Relaxed structures from a DFT study of these cases:
- Al in place of one Ni atom 0.2 Å below the Al/Ni-terminated NiAl(110) surface
- Al in place of one Ni atom 2.1 Å below the Al/Ni-terminated NiAl(110) surface
- Al in place of one Ni atom 4.2 Å below the Al/Ni-terminated NiAl(110) surface

They can include metastable forms, forms that only their symmetry keeps from distorting, and reference structures, such as a clean host or a free molecule. Many lattices were held, and may come from another functional. Learned potentials proposed many of the starting structures, and made any amorphous part.

A slab (37 Al and 35 Ni atoms), relaxed in rev-vdW-DF2 with the first 24 atoms held:
72
Lattice="8.6358 0 0 -2.8786 8.1419 0 0 0 23.7" pbc="T T F"
Ni 0 0 5.5
Al 6.237 0.678 5.5
Ni 3.838 1.357 5.5
Al 1.439 2.035 5.5
Ni -0.96 2.714 5.5
Al 5.277 3.392 5.5
Ni 2.879 4.071 5.5
Al 0.48 4.75 5.5
Ni -1.919 5.428 5.5
Al 4.318 6.106 5.5
Ni 1.919 6.785 5.5
Al -0.48 7.463 5.5
Al 4.318 0 7.535
Ni 1.919 0.678 7.535
Al -0.48 1.357 7.535
Ni 5.757 2.035 7.535
Al 3.358 2.714 7.535
Ni 0.959 3.392 7.535
Al -1.439 4.071 7.535
Ni 4.798 4.75 7.535
Al 2.399 5.428 7.535
Ni 0 6.106 7.535
Al -2.399 6.785 7.535
Ni 3.838 7.463 7.535
Ni 8.63 0.001 9.57
Al 6.235 0.678 9.558
Ni 3.836 1.36 9.562
Al 1.439 2.035 9.577
Ni -0.957 2.711 9.562
Al 5.28 3.393 9.558
Ni 2.885 4.07 9.57
Al 0.483 4.743 9.575
Ni -1.912 5.43 9.562
Al 4.318 6.106 9.556
Ni 1.913 6.783 9.562
Al -0.483 7.47 9.575
Al 4.316 0.004 11.594
Ni 1.912 0.691 11.635
Al -0.473 1.362 11.613
Ni 5.758 2.036 11.572
Al 3.352 2.708 11.613
Ni 0.968 3.38 11.635
Al -1.436 4.068 11.594
Ni 4.786 4.746 11.573
Al 2.397 5.428 11.602
Ni 0.001 6.107 11.601
Al -2.396 6.785 11.602
Ni 3.851 7.466 11.573
Ni 0.028 0.002 13.645
Al 6.254 0.696 13.591
Ni 3.818 1.33 13.638
Ni -0.938 2.741 13.638
Al 5.262 3.375 13.591
Ni 2.852 4.069 13.645
Al 0.475 4.78 13.637
Ni 6.713 5.412 13.609
Al 4.318 6.106 13.611
Ni 1.924 6.801 13.609
Al -0.473 7.433 13.637
Al 1.44 2.035 13.739
Ni 5.758 2.035 15.532
Ni 4.806 4.682 15.521
Ni 3.831 7.53 15.521
Ni 1.973 0.497 15.638
Ni 0.907 3.573 15.637
Al 2.545 5.457 15.746
Al 6.091 6.755 15.746
Al 4.412 0.077 15.774
Al -0.445 1.377 15.764
Al 3.324 2.694 15.763
Al 7.103 3.994 15.773
Al 0.001 6.106 16.201

A slab (37 Al and 35 Ni atoms), relaxed in rev-vdW-DF2 with the first 24 atoms held:
72
Lattice="8.6358 0 0 -2.8786 8.1419 0 0 0 23.7" pbc="T T F"
Ni 0 0 5.5
Al 6.237 0.678 5.5
Ni 3.838 1.357 5.5
Al 1.439 2.035 5.5
Ni -0.96 2.714 5.5
Al 5.277 3.392 5.5
Ni 2.879 4.071 5.5
Al 0.48 4.75 5.5
Ni -1.919 5.428 5.5
Al 4.318 6.106 5.5
Ni 1.919 6.785 5.5
Al -0.48 7.463 5.5
Al 4.318 0 7.535
Ni 1.919 0.678 7.535
Al -0.48 1.357 7.535
Ni 5.757 2.035 7.535
Al 3.358 2.714 7.535
Ni 0.959 3.392 7.535
Al -1.439 4.071 7.535
Ni 4.798 4.75 7.535
Al 2.399 5.428 7.535
Ni 0 6.106 7.535
Al -2.399 6.785 7.535
Ni 3.838 7.463 7.535
Ni 0 0 9.563
Al 6.238 0.679 9.564
Ni 3.841 1.346 9.55
Al 1.437 2.036 9.572
Ni 7.673 2.717 9.562
Al 5.276 3.393 9.573
Ni 2.878 4.071 9.568
Al 0.481 4.748 9.573
Ni -1.916 5.424 9.562
Al 4.32 6.106 9.572
Ni 1.915 6.796 9.55
Al -0.481 7.463 9.564
Al 4.318 0 11.625
Ni 1.926 0.664 11.596
Al -0.477 1.353 11.595
Ni 5.764 2.023 11.602
Al 3.369 2.69 11.569
Ni 0.968 3.397 11.628
Al -1.44 4.071 11.6
Ni 4.788 4.745 11.628
Al 2.388 5.451 11.569
Ni -0.008 6.118 11.602
Al 6.233 6.789 11.595
Ni 3.83 7.478 11.596
Ni -0.001 0 13.64
Ni 3.822 1.421 13.642
Al 1.398 1.949 13.64
Ni -0.925 2.682 13.629
Al 5.389 3.365 13.642
Al 0.367 4.776 13.642
Ni 6.681 5.459 13.629
Al 4.358 6.192 13.64
Ni 1.935 6.719 13.642
Al 6.218 0.671 13.654
Al -0.462 7.47 13.654
Al 2.878 4.071 13.851
Ni 1.049 3.42 15.542
Ni 4.707 4.721 15.542
Ni 1.92 0.666 15.602
Ni 5.778 2.029 15.599
Ni -0.023 6.112 15.599
Ni 3.836 7.475 15.602
Al 4.317 -0.001 15.762
Al -0.468 1.365 15.787
Al -1.44 4.071 15.766
Al 6.223 6.776 15.787
Al 3.398 2.615 16.047
Al 2.358 5.526 16.047

A slab (37 Al and 35 Ni atoms), relaxed in rev-vdW-DF2 with the first 24 atoms held:
72
Lattice="8.6358 0 0 -2.8786 8.1419 0 0 0 23.7" pbc="T T F"
Ni 0 0 5.5
Al 6.237 0.678 5.5
Ni 3.838 1.357 5.5
Al 1.439 2.035 5.5
Ni -0.96 2.714 5.5
Al 5.277 3.392 5.5
Ni 2.879 4.071 5.5
Al 0.48 4.75 5.5
Ni -1.919 5.428 5.5
Al 4.318 6.106 5.5
Ni 1.919 6.785 5.5
Al -0.48 7.463 5.5
Al 4.318 0 7.535
Ni 1.919 0.678 7.535
Al -0.48 1.357 7.535
Ni 5.757 2.035 7.535
Al 3.358 2.714 7.535
Ni 0.959 3.392 7.535
Al -1.439 4.071 7.535
Ni 4.798 4.75 7.535
Al 2.399 5.428 7.535
Ni 0 6.106 7.535
Al -2.399 6.785 7.535
Ni 3.838 7.463 7.535
Al 5.299 3.342 9.516
Al 4.296 6.157 9.516
Ni -0.006 0.018 9.561
Al 6.237 0.678 9.609
Ni 3.844 1.339 9.561
Al 1.448 2.036 9.567
Ni -0.943 2.701 9.568
Ni 2.917 4.084 9.611
Al 0.48 4.749 9.567
Ni 6.678 5.415 9.611
Ni 1.902 6.798 9.568
Al -0.488 7.462 9.567
Al 4.334 0.007 11.621
Ni 1.919 0.678 11.624
Al 8.14 1.35 11.621
Al 3.323 2.62 11.616
Ni 0.999 3.365 11.617
Al -1.325 4.036 11.613
Al 2.285 5.462 11.613
Ni -0.039 6.134 11.617
Al -2.363 6.879 11.616
Ni 5.743 2.11 11.655
Al 4.798 4.749 11.682
Ni 3.853 7.389 11.655
Ni 2.94 4.098 13.577
Ni 6.657 5.401 13.577
Ni -0.005 0.027 13.664
Al 6.237 0.678 13.683
Ni 3.844 1.33 13.664
Al 1.455 2.046 13.675
Ni -0.942 2.698 13.656
Al 0.481 4.749 13.664
Ni 1.903 6.8 13.656
Al -0.494 7.453 13.676
Al 5.303 3.319 13.813
Al 4.293 6.18 13.813
Ni 1.92 0.679 15.595
Ni 0.957 3.404 15.594
Ni 4.799 4.749 15.65
Ni 0.005 6.094 15.594
Ni 5.777 1.975 15.688
Ni 3.82 7.524 15.688
Al -0.455 1.369 15.832
Al 3.348 2.718 15.805
Al -1.436 4.076 15.807
Al 2.398 5.422 15.807
Al -2.386 6.781 15.804
Al 1.416 8.13 15.832
